Relaxed structures: F-43m BP(111)B on P63/mmc BN(0001)

4 cells of BP(111)B on 7 of BN(0001), with [1-10] along [5-4-10]; the film is strained by +3.4% and +3.4% in the plane and −0.7% along its normal. The learned potential PET-MAD placed the film on the substrate, for up to three pairs of terminations. DFT then relaxed up to 6 Å on each side of the interface, with the rest of the substrate held and the rest of the film rigid, and the same atoms of each slab alone.

The strained slab of F-43m BP(111)B alone (36 B and 36 P atoms), relaxed in r2SCAN+rVV10:
72
Lattice="-1.2511 6.5011 0 -5.0046 -4.3341 0 0 0 35.84" pbc="T T F"
B -4.425 -2.823 7.01
P -3.174 0.788 7.572
P -0.62 2.895 7.785
P -3.878 4.024 7.784
P -1.271 6.281 7.784
B -1.982 -0.588 8.342
B -4.962 0.444 8.343
B -2.578 2.509 8.343
B -4.425 -2.823 8.726
P -1.921 -0.661 10.355
P -5.054 0.425 10.355
P -2.549 2.595 10.355
P -4.426 -2.826 10.56
B -3.793 -0.998 11.048
B -1.321 1.143 11.048
B -4.411 2.214 11.048
B -1.923 4.398 11.019
P -3.8 -1.02 13.008
P -1.298 1.147 13.008
P -4.425 2.231 13.008
P -1.923 4.398 13.008
B -3.174 0.786 13.641
B -0.671 2.953 13.641
B -3.799 4.037 13.641
B -1.297 6.204 13.641
P -3.174 0.786 15.603
P -0.672 2.953 15.603
P -3.8 4.037 15.603
P -1.298 6.204 15.603
B -4.425 -2.826 16.235
B -1.922 -0.659 16.235
B -5.05 0.425 16.235
B -2.548 2.592 16.235
P -4.425 -2.826 18.198
P -1.923 -0.659 18.198
P -5.051 0.425 18.198
P -2.549 2.592 18.198
B -3.799 -1.02 18.83
B -1.297 1.147 18.83
B -4.425 2.231 18.83
B -1.922 4.398 18.83
P -3.8 -1.02 20.792
P -1.298 1.147 20.792
P -4.425 2.231 20.792
P -1.923 4.398 20.792
B -3.174 0.786 21.424
B -0.671 2.953 21.424
B -3.799 4.037 21.424
B -1.297 6.204 21.424
P -3.174 0.786 23.387
P -0.672 2.953 23.387
P -3.8 4.037 23.387
P -1.298 6.204 23.387
B -4.425 -2.826 24.019
B -1.922 -0.659 24.019
B -5.05 0.425 24.019
B -2.548 2.592 24.019
P -4.423 -2.827 25.984
P -1.926 -0.656 25.983
P -5.043 0.426 25.982
P -2.548 2.585 25.982
B -3.798 -1.016 26.623
B -1.3 1.144 26.622
B -4.419 2.225 26.62
B -1.921 4.396 26.573
P -1.925 4.402 28.611
P -3.791 -0.98 28.669
P -1.335 1.144 28.668
P -4.407 2.214 28.664
B -0.627 2.903 28.828
B -3.873 4.031 28.828
B -1.275 6.279 28.826

The interface (78 B, 42 N and 36 P atoms), relaxed in r2SCAN+rVV10:
156
Lattice="-1.2511 6.5011 0 -5.0046 -4.3341 0 0 0 56" pbc="T T F"
B -4.988 -2.889 6.57
N -4.988 -1.444 6.569
N -2.486 -1.444 6.569
B -3.737 -0.722 6.57
B -1.234 -0.722 6.57
N -3.737 0.723 6.569
N -1.235 0.723 6.569
B -4.988 1.445 6.57
B -2.486 1.445 6.57
N -4.988 2.89 6.569
N -2.486 2.89 6.569
B -3.737 3.612 6.57
B -1.234 3.612 6.57
N -1.235 5.057 6.569
N -5.014 -2.898 9.893
B -5.014 -1.454 9.893
B -2.512 -1.454 9.893
N -3.763 -0.732 9.893
N -1.261 -0.731 9.893
B -3.763 0.713 9.893
B -1.261 0.713 9.893
N -5.014 1.436 9.893
N -2.512 1.436 9.893
B -5.014 2.88 9.893
B -2.512 2.88 9.893
N -3.763 3.603 9.893
N -1.261 3.603 9.893
B -1.261 5.047 9.893
B -5.005 -2.889 13.261
N -5.005 -1.445 13.261
N -2.502 -1.445 13.261
B -3.753 -0.722 13.261
B -1.251 -0.722 13.261
N -3.753 0.722 13.261
N -1.251 0.722 13.261
B -5.005 1.445 13.261
B -2.502 1.445 13.261
N -5.005 2.889 13.261
N -2.502 2.889 13.261
B -3.753 3.612 13.261
B -1.251 3.612 13.261
N -1.251 5.056 13.261
N -5.005 -2.889 16.497
B -5.005 -1.445 16.497
B -2.502 -1.445 16.497
N -3.753 -0.722 16.497
N -1.251 -0.722 16.497
B -3.753 0.722 16.497
B -1.251 0.722 16.497
N -5.005 1.445 16.497
N -2.502 1.445 16.497
B -5.005 2.889 16.497
B -2.502 2.889 16.497
N -3.753 3.612 16.497
N -1.251 3.612 16.497
B -1.251 5.056 16.497
B -4.982 -2.869 19.803
N -4.983 -1.424 19.804
N -2.48 -1.424 19.803
B -3.731 -0.703 19.803
B -1.229 -0.702 19.803
N -3.732 0.742 19.803
N -1.229 0.743 19.803
B -4.982 1.465 19.803
B -2.481 1.465 19.803
N -4.983 2.91 19.803
N -2.48 2.91 19.803
B -3.732 3.632 19.803
B -1.23 3.632 19.803
N -1.229 5.077 19.804
N -4.945 -2.849 23.074
B -4.945 -1.405 23.094
B -2.444 -1.407 23.101
N -3.694 -0.682 23.095
N -1.193 -0.683 23.1
B -3.694 0.762 23.09
B -1.191 0.761 23.08
N -4.946 1.482 23.098
N -2.442 1.483 23.075
B -4.947 2.927 23.091
B -2.445 2.928 23.098
N -3.696 3.649 23.101
N -1.193 3.65 23.114
B -1.193 5.095 23.106
P -5.051 -3.746 26.489
P -2.481 -1.522 26.488
P -3.095 1.644 26.489
B -4.045 -2.312 27.27
B -1.874 0.237 27.278
B -4.837 1.796 27.272
B -2.994 3.392 27.269
P -4.386 -1.92 29.157
P -1.876 0.237 29.188
P -5.005 1.307 29.158
P -2.487 3.494 29.157
B -3.746 -0.125 29.798
B -1.252 2.038 29.797
B -4.377 3.127 29.801
B -1.876 5.3 29.798
P -3.753 -0.121 31.768
P -1.25 2.046 31.768
P -4.378 3.129 31.768
P -1.876 5.296 31.768
B -5.003 -3.733 32.4
B -2.501 -1.566 32.4
B -5.629 -0.483 32.4
B -3.127 1.684 32.4
P -5.004 -3.733 34.362
P -2.502 -1.566 34.362
P -5.629 -0.483 34.362
P -3.127 1.684 34.362
B -4.378 -1.927 34.994
B -1.875 0.239 34.994
B -5.003 1.323 34.994
B -2.501 3.49 34.994
P -4.378 -1.927 36.957
P -1.876 0.24 36.957
P -5.004 1.323 36.957
P -2.502 3.49 36.957
B -3.752 -0.122 37.589
B -1.25 2.045 37.589
B -4.378 3.129 37.589
B -1.875 5.296 37.589
P -3.753 -0.121 39.551
P -1.25 2.046 39.551
P -4.378 3.129 39.551
P -1.876 5.296 39.551
B -5.003 -3.733 40.184
B -2.501 -1.566 40.184
B -5.629 -0.483 40.184
B -3.127 1.684 40.184
P -5.004 -3.733 42.146
P -2.502 -1.566 42.146
P -5.629 -0.483 42.146
P -3.127 1.684 42.146
B -4.378 -1.927 42.778
B -1.875 0.239 42.778
B -5.003 1.323 42.778
B -2.501 3.49 42.778
P -4.356 -1.92 44.733
P -1.879 0.22 44.733
P -2.514 3.504 44.734
P -5.003 1.323 44.794
B -1.246 2.043 45.154
B -3.749 -0.118 45.431
B -4.378 3.128 45.435
B -1.874 5.296 45.43
P -1.244 2.047 47.015
P -3.748 -0.118 47.53
P -4.373 3.131 47.533
P -1.873 5.301 47.529
B -2.497 -1.563 47.73
B -5.138 -3.568 47.987
B -5.698 -0.684 47.984
B -2.908 1.73 47.989
P -1.249 2.051 49.39

The strained slab of F-43m BP(111)B alone (36 B and 36 P atoms), relaxed in r2SCAN+rVV10:
72
Lattice="-1.2511 6.5011 0 -5.0046 -4.3341 0 0 0 36" pbc="T T F"
P -5.036 -3.741 6.559
P -2.469 -1.518 6.559
P -3.079 1.647 6.559
B -4.035 -2.303 7.337
B -4.824 1.795 7.337
B -2.975 3.397 7.337
B -1.86 0.241 7.351
P -4.371 -1.918 9.225
P -4.991 1.312 9.225
P -2.473 3.494 9.224
P -1.86 0.241 9.258
B -3.732 -0.12 9.864
B -1.236 2.042 9.864
B -4.362 3.13 9.867
B -1.862 5.301 9.864
P -3.736 -0.121 11.833
P -1.234 2.046 11.833
P -4.361 3.13 11.833
P -1.859 5.297 11.833
B -4.986 -3.733 12.465
B -2.484 -1.566 12.465
B -5.612 -0.482 12.465
B -3.11 1.685 12.465
P -4.987 -3.733 14.428
P -2.485 -1.565 14.428
P -5.612 -0.482 14.428
P -3.11 1.685 14.428
B -4.361 -1.927 15.06
B -1.858 0.24 15.06
B -4.986 1.324 15.06
B -2.484 3.491 15.06
P -4.361 -1.927 17.022
P -1.859 0.24 17.022
P -4.987 1.324 17.022
P -2.485 3.491 17.022
B -3.735 -0.121 17.655
B -1.233 2.046 17.655
B -4.361 3.13 17.655
B -1.858 5.297 17.655
P -3.736 -0.121 19.617
P -1.234 2.046 19.617
P -4.361 3.13 19.617
P -1.859 5.297 19.617
B -4.986 -3.733 20.249
B -2.484 -1.566 20.249
B -5.612 -0.482 20.249
B -3.11 1.685 20.249
P -4.987 -3.733 22.211
P -2.485 -1.565 22.211
P -5.612 -0.482 22.211
P -3.11 1.685 22.211
B -4.361 -1.927 22.844
B -1.858 0.24 22.844
B -4.986 1.324 22.844
B -2.484 3.491 22.844
P -4.339 -1.919 24.798
P -1.863 0.22 24.799
P -2.497 3.504 24.799
P -4.986 1.324 24.859
B -1.23 2.043 25.219
B -3.732 -0.117 25.496
B -4.362 3.128 25.5
B -1.857 5.297 25.496
P -1.227 2.047 27.081
P -3.731 -0.117 27.595
P -4.356 3.132 27.598
P -1.857 5.301 27.595
B -2.48 -1.562 27.795
B -5.681 -0.684 28.05
B -5.121 -3.567 28.053
B -2.891 1.73 28.054
P -1.232 2.052 29.455
